Relaxed structures from a DFT study of randomly placed Si atoms on W sites in W5Si3 (I4/mcm); 6.2 per 100 lattice sites, or 10% of the W sites

They can include metastable forms, forms that only their symmetry keeps from distorting, and reference structures, such as a clean host or a free molecule. Many lattices were held, and may come from another functional. Learned potentials proposed many of the starting structures, and made any amorphous part.

A periodic cell (84 Si and 108 W atoms), relaxed in PBEsol with the lattice free:
192
Lattice="-9.5706 -9.5951 -0.0015 -9.5945 9.619 0.0038 0.0016 -0.004 -14.7368" pbc="T T T"
W -12.247 -4.084 -14.728
Si -7.979 -3.128 -14.673
W -15.119 -2.622 -14.734
W -5.539 -2.635 -14.727
Si -3.192 -1.622 -14.663
Si -6.484 1.657 -14.665
W -12.234 5.526 -14.708
W -10.289 7.529 -14.721
W -6.976 4.17 -14.637
Si -8.039 6.424 -14.519
Si -9.574 -9.549 -13.509
Si -14.371 -4.769 -13.505
W -9.602 -4.808 -13.532
Si -4.786 -4.797 -13.535
W -14.361 0.005 -13.51
Si -9.303 -0.008 -13.485
W -4.893 -0.015 -13.488
Si -9.916 4.48 -13.498
W -14.996 2.651 -12.497
Si -7.943 -6.429 -12.404
Si -11.215 -3.183 -12.383
Si -3.207 1.629 -12.377
Si -11.173 6.464 -12.372
W -10.308 -7.41 -12.299
W -12.233 -5.526 -12.287
W -13.629 -2.586 -12.27
Si -15.993 -1.587 -12.303
W -11.685 -0.671 -12.311
W -2.159 -0.704 -12.297
W -17.014 0.77 -12.258
W -10.301 2.151 -12.324
Si -7.992 3.15 -12.318
W -12.28 4.184 -12.259
W -8.891 7.53 -12.263
W -6.954 -4.149 -12.232
W -4.076 -2.647 -12.248
Si -12.732 1.653 -12.188
W -5.529 2.661 -12.248
W -6.953 5.532 -12.243
W -8.963 -2.162 -12.051
Si -6.45 -1.683 -12.139
Si -7.1 0.684 -12.071
W -9.564 4.866 -11.173
Si -14.37 -4.769 -11.051
Si -9.567 -9.544 -11.039
Si -4.883 -4.868 -11.041
W -9.602 -4.813 -11.034
W -14.39 0.023 -11.05
Si -9.572 0.052 -11.04
W -4.766 0.058 -11.029
Si -11.222 -6.39 -9.891
W -12.212 -4.035 -9.876
W -15.087 -2.58 -9.858
W -2.154 0.7 -9.874
Si -11.193 3.235 -9.893
Si -7.345 -5.403 -9.812
Si -7.884 -3.056 -9.762
W -5.44 -2.614 -9.822
Si -10.235 -2.5 -9.795
Si -12.673 -1.564 -9.839
Si -3.149 -1.614 -9.842
W -17.015 -0.656 -9.817
W -7.4 -0.573 -9.835
W -11.723 0.75 -9.828
Si -15.996 1.766 -9.848
W -8.868 2.195 -9.791
W -13.686 2.678 -9.837
W -4.055 2.676 -9.81
W -6.971 4.1 -9.825
W -12.238 5.564 -9.827
Si -7.961 6.463 -9.829
W -10.283 7.468 -9.815
W -8.919 -7.411 -9.694
Si -6.36 1.699 -9.615
Si -9.612 -9.533 -8.579
Si -14.372 -4.765 -8.606
W -14.4 0.044 -8.609
Si -9.643 0 -8.609
W -4.759 -0.005 -8.584
Si -14.424 4.747 -8.614
W -9.571 4.832 -8.63
W -9.656 -4.717 -8.455
W -6.896 -4.172 -7.463
W -13.694 -2.575 -7.489
Si -12.692 1.644 -7.509
Si -3.044 1.629 -7.484
Si -7.777 -6.508 -7.419
W -4.075 -2.668 -7.376
W -8.975 -2.097 -7.443
Si -6.445 -1.629 -7.406
W -2.149 -0.707 -7.396
W -16.978 0.717 -7.398
W -12.191 4.157 -7.41
W -6.955 5.548 -7.388
Si -11.181 6.469 -7.367
W -8.853 7.484 -7.371
Si -10.226 -7.003 -7.348
W -12.292 -5.435 -7.339
Si -15.999 -1.593 -7.336
W -11.772 -0.71 -7.31
W -7.448 0.745 -7.33
W -10.289 2.213 -7.346
Si -7.934 3.201 -7.336
Si -11.209 -3.182 -7.153
W -5.386 2.679 -7.232
W -14.89 2.643 -7.135
W -4.746 -0.011 -6.154
Si -0.055 0.038 -6.179
Si -9.106 -4.974 -6.144
Si -14.309 -4.688 -6.125
W -14.359 0.005 -6.14
Si -9.61 0.055 -6.134
Si -14.289 4.805 -6.116
W -9.593 4.831 -6.137
W -8.98 -7.434 -5.105
Si -7.964 -3.127 -5
W -7.445 -0.693 -4.955
Si -6.452 1.644 -4.973
Si -4.07 2.32 -5.029
W -6.954 4.121 -4.961
Si -11.281 -6.487 -4.925
W -6.883 -5.466 -4.885
Si -11.841 -4.207 -4.934
W -15.09 -2.649 -4.877
W -5.519 -2.644 -4.929
W -10.323 -2.12 -4.913
Si -12.783 -1.7 -4.884
Si -3.198 -1.651 -4.871
W -17.04 -0.695 -4.909
W -11.753 0.728 -4.877
Si -16.094 1.653 -4.934
Si -13.744 2.275 -4.861
Si -11.279 3.198 -4.943
W -12.195 5.533 -4.904
Si -7.982 6.432 -4.897
W -10.282 7.485 -4.905
W -2.16 0.607 -4.835
W -8.881 2.22 -4.849
W -9.557 -4.749 -3.817
Si -9.561 -9.576 -3.698
W -14.393 -0.015 -3.683
Si -9.604 0.029 -3.665
W -4.787 0.112 -3.677
Si -4.818 4.679 -3.676
Si -14.339 4.798 -3.69
W -9.597 4.819 -3.637
Si -7.926 -6.403 -2.558
Si -6.395 -1.604 -2.613
W -10.26 -7.406 -2.501
W -12.221 -5.432 -2.549
W -4.08 -2.641 -2.471
W -8.875 -2.14 -2.483
W -11.765 -0.781 -2.481
W -17.02 0.746 -2.463
Si -12.723 1.587 -2.458
W -10.351 2.209 -2.452
W -12.21 4.179 -2.461
W -6.981 5.511 -2.469
W -6.921 -4.041 -2.442
Si -11.196 -3.175 -2.365
W -13.709 -2.679 -2.424
Si -16.01 -1.608 -2.44
W -2.167 -0.727 -2.422
W -7.461 0.69 -2.367
Si -3.122 1.654 -2.355
W -14.97 2.662 -2.448
Si -7.929 3.198 -2.396
Si -11.188 6.463 -2.409
W -8.885 7.479 -2.446
Si -5.494 2.275 -2.307
W -9.547 -4.789 -1.281
Si -4.892 4.758 -1.251
Si -9.579 -9.572 -1.244
W -4.781 -0.052 -1.221
W -14.372 -0.002 -1.228
Si -9.567 -0.008 -1.205
Si -14.356 4.802 -1.213
W -9.58 4.878 -1.091
Si -7.112 -0.688 -0.177
Si -11.246 -6.389 -0.107
W -6.96 -5.516 -0.054
W -4.178 2.664 -0.08
Si -11.395 3.145 -0.123
W -8.937 -7.406 -0.016
W -10.271 -2.119 -0.01
Si -12.744 -1.624 -0.004
W -17.029 -0.691 -0.004
W -11.714 0.694 -0.009
W -2.168 0.735 -0.004
Si -16.082 1.649 -0.037
W -8.926 2.214 -0.044
Si -13.746 2.256 -0.008

A periodic cell (84 Si and 108 W atoms), relaxed in PBEsol with the lattice free:
192
Lattice="-9.5694 9.5815 0.008 4.8111 4.8273 12.2194 9.6392 9.647 -4.8916" pbc="T T T"
Si 9.603 9.673 -3.637
Si 4.869 14.518 -3.616
Si 6.444 11.225 -2.659
Si -1.619 16.057 -2.674
W 5.502 6.952 -2.467
W 2.19 10.266 -2.452
W -0.656 11.786 -2.458
W 7.472 8.982 -2.425
Si 9.025 12.126 -2.398
W 4.15 12.295 -2.433
Si 1.682 12.752 -2.427
W -2.604 13.696 -2.447
W 7.056 13.655 -2.374
Si 2.28 15.125 -2.446
Si 3.218 17.536 -2.386
Si 3.114 7.912 -2.266
W 0.657 17.113 -2.285
W 4.836 9.641 -1.339
W -0.016 14.451 -1.251
Si 4.807 4.814 -1.23
W -4.782 9.587 -1.179
Si -0.006 9.578 -1.189
Si 9.524 9.832 -1.234
Si 4.876 14.452 -1.23
Si -1.619 3.188 -0.061
W 2.69 13.798 -0.147
W 2.145 18.496 -0.061
W 2.654 4.093 0.016
W -2.603 5.544 0.026
Si 1.702 6.431 0.027
W -5.473 7.005 0.014
W 4.144 6.993 0.013
Si -0.608 7.097 0.01
Si 6.484 7.941 -0.046
W 2.204 8.914 0.042
Si 7.156 10.212 -0.025
W -2.125 10.314 -0.022
Si -6.413 11.207 0.03
Si 3.248 11.28 -0.05
W 0.786 11.762 -0.015
W 5.656 12.227 0.013
W -4.058 12.253 0
Si -1.567 12.764 0.001
Si 8.072 12.82 0.02
W -2.603 15.067 -0.014
W 7.046 15.149 0.03
W 4.201 16.563 0.037
Si -0.65 16.742 -0.047
Si -3.043 8.011 0.074
W -7.421 8.846 0.083
W 10.367 11.875 0.07
Si 1.71 16.07 0.091
W 0.646 2.17 0.153
W -0.006 4.804 1.214
Si -0.047 9.566 1.219
W 4.812 9.629 1.222
Si 9.527 9.818 1.222
Si -4.734 14.392 1.229
W 0.014 14.43 1.216
Si 4.868 14.365 1.213
Si 4.483 18.87 1.195
W -4.762 9.596 1.287
W 0.581 17.119 2.189
W 0.683 7.476 2.347
W 2.676 5.551 2.421
W 5.542 6.968 2.385
W 7.45 8.984 2.364
W 2.186 10.357 2.412
Si -3.139 11.248 2.385
W -0.622 11.785 2.421
W -5.435 12.243 2.427
W 4.129 12.248 2.441
Si 9.09 12.187 2.439
Si 1.696 12.828 2.366
Si 11.46 12.845 2.441
W 7.065 13.676 2.42
Si 8.037 16.099 2.44
W 5.569 16.582 2.423
Si 1.698 3.202 2.48
W -4.045 6.979 2.452
Si 3.199 8.017 2.487
W -7.391 10.304 2.466
Si 6.519 11.25 2.528
W -2.576 13.65 2.472
W 2.706 15.112 2.484
Si 3.093 17.495 2.523
W 2.221 19.848 2.512
Si -1.626 6.452 2.559
Si -1.606 16.026 2.565
W -2.124 9.024 2.673
W 4.896 19.209 3.502
Si 9.621 9.635 3.647
W 0.047 4.851 3.68
Si 0.029 9.684 3.687
Si -4.724 14.405 3.679
W 0.075 14.409 3.674
Si 4.885 14.441 3.655
W 9.657 14.498 3.723
W -4.782 9.612 3.799
W 4.805 9.659 3.77
Si 6.537 7.923 4.623
W 10.321 11.852 4.745
Si -6.411 11.246 4.844
Si 1.664 16.125 4.845
Si 6.494 17.649 4.814
W 2.686 4.217 4.86
Si 1.655 6.503 4.877
W 4.157 6.994 4.902
W -0.663 7.485 4.911
W 2.181 8.946 4.897
W 7.471 10.287 4.936
W 0.798 11.805 4.882
W 5.582 12.312 4.863
Si -1.571 12.698 4.912
W 2.709 13.719 4.902
W 12.299 13.831 4.906
W -2.587 15.074 4.912
W 7.041 15.204 4.888
W 4.119 16.61 4.884
W -0.613 17.08 4.925
W 8.939 17.139 4.918
Si 2.579 18.611 4.856
Si 3.22 20.936 4.939
Si -3.119 7.94 4.994
Si -2.589 10.26 4.975
W -4.113 12.304 5.021
Si 8.033 12.844 5.023
Si 3.293 11.224 5.082
W 4.882 19.215 6.028
Si 4.782 4.796 6.15
W 0.071 4.884 6.146
Si 5.202 9.271 6.095
Si 0 9.705 6.087
W 0.065 14.424 6.121
Si 4.865 14.499 6.098
Si 0.142 19.198 6.061
W 9.664 14.519 6.253
Si 6.473 20.913 7.137
Si 3.222 8.049 7.246
W -2.071 8.973 7.226
W 2.219 19.903 7.196
W 5.529 6.957 7.327
W 0.74 7.521 7.344
W 7.511 8.955 7.332
W 2.172 10.348 7.33
Si -3.086 11.236 7.302
Si 6.445 11.295 7.256
Si -5.389 11.796 7.252
W 8.94 11.762 7.331
W 4.156 12.338 7.314
Si 1.706 12.842 7.338
W -2.56 13.664 7.349
W 6.986 13.77 7.349
W 12.319 15.145 7.28
W 2.682 15.207 7.292
Si -1.596 16.044 7.302
W 5.621 16.634 7.324
W 4.181 21.931 7.297
W 2.667 5.579 7.351
W -0.579 11.817 7.39
Si 11.271 12.822 7.354
W 0.734 17.065 7.382
W 10.393 17.17 7.354
Si 3.259 17.619 7.397
Si 8.069 16.132 7.457
W 7.528 18.681 7.486
W 4.836 9.678 8.408
Si -4.786 14.375 8.547
Si 0.062 19.218 8.547
W 4.886 19.274 8.493
Si 0.048 9.644 8.572
Si 9.365 14.068 8.556
W 0.051 14.453 8.578
Si 4.841 14.463 8.559
W -4.114 12.237 9.63
Si 6.416 8.028 9.741
Si 3.196 11.253 9.653
W 2.679 13.762 9.749
Si 1.632 6.478 9.799
W 4.132 7.001 9.771
W 2.208 8.912 9.783
W -2.098 10.319 9.779
W 7.467 10.319 9.784
Si -1.601 12.795 9.766
W -2.599 15.147 9.792
Si 1.661 16.075 9.81
W -0.704 17.052 9.802
W 0.793 11.829 9.855
W 5.446 12.286 9.913
W 4.828 9.651 10.942
Si 0.05 9.653 11.031
Si -4.707 14.424 11.01

A periodic cell (84 Si and 108 W atoms), relaxed in PBEsol with the lattice free:
192
Lattice="0.0388 -9.6026 -9.8423 -9.6119 9.6529 -4.9326 9.5255 9.5695 -4.9267" pbc="T T T"
Si -0.065 9.621 -18.459
Si -1.649 6.434 -17.256
W 2.599 5.559 -17.195
W 0.655 7.492 -17.19
Si -4.83 4.828 -16.015
W -0.026 4.827 -15.994
Si 4.778 4.857 -15.974
Si -0.049 9.677 -15.986
Si 3.005 1.6 -14.777
Si -6.426 1.658 -14.768
Si 5.393 2.216 -14.78
Si 0.581 2.548 -14.771
W -4.147 2.682 -14.754
W 2.586 4.086 -14.754
W -2.672 5.557 -14.806
W 4.042 7.014 -14.769
W -0.741 7.491 -14.774
Si -3.206 8.011 -14.784
W 2.065 8.917 -14.759
W -2.213 10.319 -14.82
W 7.387 0.622 -14.719
W -2.17 0.769 -14.744
Si -1.724 3.22 -14.668
Si 1.592 6.451 -14.748
W 0.604 11.818 -14.638
W 4.79 -0.064 -13.571
Si 4.757 4.849 -13.559
W -0.096 14.541 -13.551
W -4.776 0.045 -13.506
Si 0.034 0.027 -13.528
Si -4.824 4.849 -13.539
W -0.027 4.827 -13.541
Si -0.11 9.683 -13.518
Si -1.673 -3.153 -12.657
W 4.093 2.622 -12.465
W 6.881 4.158 -12.456
Si -1.64 6.472 -12.41
W -4.163 7.005 -12.352
W 2.636 -4.119 -12.309
W 5.499 -2.669 -12.327
W -4.112 -2.572 -12.302
Si 3.126 -1.675 -12.327
Si -6.421 -1.545 -12.281
W 7.41 -0.781 -12.294
W -2.15 -0.694 -12.304
W 2.152 0.646 -12.292
W -7.427 0.783 -12.295
Si -3.151 1.692 -12.271
W 8.82 2.126 -12.349
W -0.606 2.162 -12.281
W -5.502 2.707 -12.297
Si -7.978 3.21 -12.284
Si 1.665 3.218 -12.34
W -6.971 5.532 -12.329
W 2.601 5.605 -12.313
W 5.418 6.971 -12.29
W 0.686 7.5 -12.33
W -2.227 8.9 -12.293
W 2.05 10.353 -12.299
Si -3.131 11.248 -12.317
Si -0.64 12.218 -12.334
Si 1.734 12.857 -12.343
Si 6.388 1.604 -12.225
W -2.706 4.2 -12.235
Si 3.111 8.064 -12.162
W 0.578 -2.189 -12.123
W 0.019 -4.825 -11.087
W 4.764 -0.045 -11.093
Si 4.759 4.756 -11.114
W 0.014 4.863 -11.102
Si 5.194 9.303 -11.106
W -4.826 9.642 -11.09
Si -0.139 9.665 -11.096
W -0.039 14.41 -11.051
W -4.783 0.041 -11.034
Si -0.03 0.024 -11.049
Si -4.769 4.917 -11.035
Si -1.713 3.134 -10.029
Si -2.308 5.49 -9.962
Si -7.923 6.484 -9.999
W 0.588 11.788 -10.008
Si -1.66 -6.539 -9.886
W 2.654 -5.554 -9.865
Si -2.363 -4.263 -9.859
W 4.117 -2.656 -9.875
Si -0.629 -2.516 -9.864
W 2.164 -0.738 -9.864
Si 3.126 1.607 -9.879
Si -6.464 1.67 -9.919
Si 0.635 2.553 -9.868
Si 7.903 3.182 -9.94
W 2.634 4.066 -9.883
W -6.941 4.17 -9.874
W 6.912 5.534 -9.878
W 4.095 6.974 -9.889
W -0.763 7.476 -9.854
W 2.035 8.907 -9.879
Si 3.077 11.223 -9.949
W -4.115 12.27 -9.892
W -2.705 15.117 -9.855
W -0.737 17.081 -9.908
W 0.731 -7.449 -9.827
Si 1.693 -3.211 -9.823
Si -3.103 -1.687 -9.845
W -2.234 0.73 -9.838
W 5.494 2.627 -9.814
Si 1.605 6.431 -9.825
W -5.513 7.032 -9.814
Si -3.224 7.933 -9.831
W -2.252 10.307 -9.824
W -4.225 2.709 -9.73
Si -1.681 12.784 -9.696
W 2.559 13.76 -9.726
Si 1.544 16.057 -9.713
Si 6.541 7.947 -9.615
W 4.675 9.619 -8.799
Si 0.031 0.041 -8.709
W 0.018 -4.852 -8.632
W 4.78 -0.018 -8.621
W -0.095 4.811 -8.625
Si 4.769 4.788 -8.636
Si -4.726 4.872 -8.6
W -4.828 9.671 -8.614
Si -0.07 9.658 -8.618
W -0.076 14.422 -8.591
W -4.853 0.035 -8.504
Si 6.328 11.265 -7.659
W -0.562 2.161 -7.564
W 0.569 -2.157 -7.534
W -2.122 -0.656 -7.525
Si 1.601 12.776 -7.468
Si 3.118 -1.646 -7.388
W 2.138 0.704 -7.402
W 4.067 2.593 -7.416
W 6.931 4.053 -7.385
W 2.604 5.541 -7.403
W -6.984 5.618 -7.414
W 5.459 6.939 -7.404
W 0.683 7.458 -7.406
Si 3.153 7.981 -7.438
Si -6.521 8.074 -7.411
W -2.198 8.905 -7.385
W 2.11 10.279 -7.435
W -7.52 10.359 -7.427
W -5.552 12.266 -7.406
W -2.722 13.712 -7.372
Si -3.067 1.715 -7.329
Si -5.382 2.264 -7.322
Si 1.653 3.206 -7.296
Si -2.332 4.07 -7.321
Si 7.874 6.426 -7.263
Si -1.664 6.466 -7.283
W -4.144 7.032 -7.33
W 7.32 8.938 -7.303
Si -3.188 11.258 -7.319
Si -1.66 -3.167 -7.228
Si -8.944 7.176 -7.227
W -0.682 11.791 -7.229
W 4.078 12.251 -7.186
W 0.018 -4.838 -6.17
Si -0.04 -0.044 -6.207
Si -4.936 4.811 -6.175
Si 4.759 4.767 -6.17
W 4.738 9.604 -6.236
W -0.036 4.743 -6.141
W -4.855 9.65 -6.145
Si 0.001 9.669 -6.132
W -2.701 5.405 -5.101
Si -0.574 -2.462 -5.042
W 2.147 -0.694 -4.99
W -2.111 0.731 -4.978
W -4.208 2.743 -5.044
W -0.727 7.487 -4.99
Si 6.352 7.91 -4.965
Si 3.146 1.616 -4.926
W 0.661 2.071 -4.887
W 2.608 4.069 -4.938
Si 1.56 6.415 -4.94
W 4.016 6.916 -4.933
W -5.554 7.013 -4.922
Si -3.19 7.994 -4.938
W 2.105 8.872 -4.941
W -7.467 8.973 -4.891
Si -1.658 3.163 -4.711
Si -0.046 -0.266 -3.715
Si -4.791 4.829 -3.669
W 0.01 4.792 -3.701
Si 4.752 4.767 -3.702
Si 1.579 3.149 -2.498
W -0.753 2.106 -2.417
W -2.646 4.221 -2.311
Si 0.026 -0.042 -1.246

A periodic cell (72 Si and 120 W atoms), relaxed in PBEsol with the lattice free:
192
Lattice="-9.5947 -9.5947 0 -9.5942 9.5942 -0.0004 -0.0002 0.0003 -14.7244" pbc="T T T"
Si -16.004 1.612 -14.723
Si -6.409 1.612 -14.723
W -9.594 -4.797 -13.497
Si -4.798 -4.797 -13.498
W -14.391 0 -13.497
Si -9.595 0.001 -13.498
W -4.797 0 -13.497
Si -0.001 0.001 -13.497
W -9.594 4.797 -13.497
Si -4.798 4.798 -13.498
W -10.32 -7.442 -12.271
Si -7.982 -6.411 -12.27
W -12.241 -5.521 -12.271
W -6.95 -4.073 -12.27
Si -11.206 -3.185 -12.269
W -13.667 -2.646 -12.271
W -4.073 -2.646 -12.271
W -8.871 -2.151 -12.271
Si -16.004 -1.613 -12.27
Si -6.409 -1.613 -12.27
W -11.747 -0.725 -12.271
W -2.152 -0.725 -12.271
W -17.037 0.723 -12.271
W -7.443 0.723 -12.27
Si -12.78 1.612 -12.269
Si -3.185 1.613 -12.269
W -10.32 2.152 -12.271
W -15.115 2.646 -12.271
W -5.521 2.646 -12.271
Si -7.982 3.184 -12.27
W -12.24 4.073 -12.271
W -6.95 5.521 -12.271
Si -11.206 6.409 -12.269
W -8.87 7.444 -12.272
W -9.594 -4.797 -11.043
Si -4.798 -4.797 -11.043
W -14.392 0 -11.043
Si -9.595 0 -11.044
W -4.797 0 -11.043
Si -0.001 0.001 -11.044
W -9.594 4.797 -11.043
Si -4.798 4.798 -11.044
W -8.87 -7.443 -9.817
Si -11.207 -6.41 -9.816
W -6.95 -5.522 -9.816
W -12.24 -4.074 -9.816
Si -7.983 -3.185 -9.815
W -15.117 -2.645 -9.817
W -5.522 -2.645 -9.817
W -10.318 -2.152 -9.817
Si -12.78 -1.614 -9.816
Si -3.185 -1.613 -9.816
W -17.038 -0.724 -9.817
W -7.443 -0.724 -9.817
W -11.747 0.724 -9.817
W -2.153 0.724 -9.816
Si -16.004 1.612 -9.815
Si -6.409 1.612 -9.815
W -8.87 2.151 -9.817
W -13.668 2.646 -9.818
W -4.073 2.647 -9.817
Si -11.207 3.185 -9.816
W -6.949 4.072 -9.817
W -12.24 5.52 -9.816
Si -7.982 6.41 -9.815
W -10.318 7.443 -9.817
W -9.594 -4.797 -8.589
Si -4.798 -4.797 -8.589
W -14.391 0 -8.589
Si -9.595 0 -8.589
W -4.797 0 -8.589
Si -0.001 0.001 -8.589
W -9.594 4.797 -8.589
Si -4.798 4.798 -8.59
W -10.32 -7.442 -7.363
Si -7.982 -6.411 -7.362
W -12.241 -5.521 -7.363
W -6.95 -4.073 -7.362
Si -11.206 -3.185 -7.361
W -13.667 -2.646 -7.363
W -4.073 -2.646 -7.362
W -8.871 -2.151 -7.363
Si -16.004 -1.613 -7.362
Si -6.409 -1.613 -7.362
W -11.747 -0.725 -7.363
W -2.152 -0.725 -7.362
W -17.037 0.723 -7.362
W -7.443 0.723 -7.362
Si -12.78 1.612 -7.361
Si -3.185 1.613 -7.361
W -10.319 2.152 -7.363
W -15.115 2.645 -7.363
W -5.521 2.646 -7.363
Si -7.982 3.184 -7.362
W -12.24 4.073 -7.363
W -6.95 5.521 -7.362
Si -11.206 6.409 -7.361
W -8.87 7.444 -7.363
W -9.594 -4.798 -6.135
Si -4.798 -4.797 -6.135
W -14.392 0 -6.135
Si -9.595 0 -6.136
W -4.797 0 -6.135
Si -0.001 0.001 -6.135
W -9.594 4.797 -6.135
Si -4.798 4.798 -6.135
W -8.87 -7.443 -4.908
Si -11.207 -6.41 -4.908
W -6.95 -5.522 -4.908
W -12.24 -4.074 -4.908
Si -7.983 -3.185 -4.907
W -15.117 -2.645 -4.909
W -5.522 -2.645 -4.909
W -10.318 -2.152 -4.909
Si -12.779 -1.614 -4.908
Si -3.185 -1.613 -4.908
W -17.038 -0.724 -4.909
W -7.443 -0.724 -4.909
W -11.747 0.724 -4.908
W -2.153 0.724 -4.908
Si -16.004 1.612 -4.907
Si -6.409 1.612 -4.907
W -8.87 2.151 -4.909
W -13.668 2.646 -4.909
W -4.073 2.646 -4.909
Si -11.206 3.184 -4.908
W -6.949 4.072 -4.909
W -12.24 5.52 -4.908
Si -7.982 6.41 -4.907
W -10.318 7.443 -4.909
W -9.594 -4.798 -3.681
Si -4.798 -4.797 -3.681
W -14.391 -0.001 -3.681
Si -9.595 0 -3.681
W -4.797 0 -3.681
Si -0.001 0.001 -3.681
W -9.594 4.797 -3.681
Si -4.798 4.798 -3.682
W -10.32 -7.442 -2.455
Si -7.982 -6.411 -2.454
W -12.241 -5.521 -2.455
W -6.95 -4.073 -2.454
Si -11.206 -3.185 -2.453
W -13.667 -2.646 -2.455
W -4.073 -2.646 -2.454
W -8.871 -2.151 -2.455
Si -16.004 -1.613 -2.454
Si -6.409 -1.613 -2.454
W -11.747 -0.725 -2.454
W -2.152 -0.725 -2.454
W -17.037 0.723 -2.454
W -7.442 0.723 -2.454
Si -12.779 1.612 -2.453
Si -3.185 1.613 -2.453
W -10.319 2.152 -2.455
W -15.115 2.645 -2.455
W -5.521 2.646 -2.455
Si -7.982 3.184 -2.454
W -12.24 4.073 -2.455
W -6.95 5.521 -2.454
Si -11.206 6.409 -2.453
W -8.87 7.444 -2.455
W -9.594 -4.798 -1.227
Si -4.798 -4.797 -1.227
W -14.391 0 -1.227
Si -9.595 0 -1.228
W -4.797 0 -1.227
Si -0.001 0.001 -1.227
W -9.594 4.797 -1.227
Si -4.798 4.798 -1.227
W -8.87 -7.443 0
Si -11.207 -6.41 0
W -6.949 -5.522 0
W -12.24 -4.074 0
Si -7.982 -3.185 0.001
W -15.117 -2.645 -0.001
W -5.522 -2.645 0
W -10.318 -2.152 -0.001
Si -12.779 -1.614 0
Si -3.185 -1.613 0
W -17.038 -0.724 -0.001
W -7.443 -0.724 -0.001
W -11.747 0.724 0
W -2.152 0.724 0
W -8.87 2.151 0
W -13.668 2.646 -0.001
W -4.073 2.646 -0.001
Si -11.206 3.184 0
W -6.949 4.072 0
W -12.239 5.52 0
Si -7.982 6.41 0.001
W -10.318 7.443 -0.001
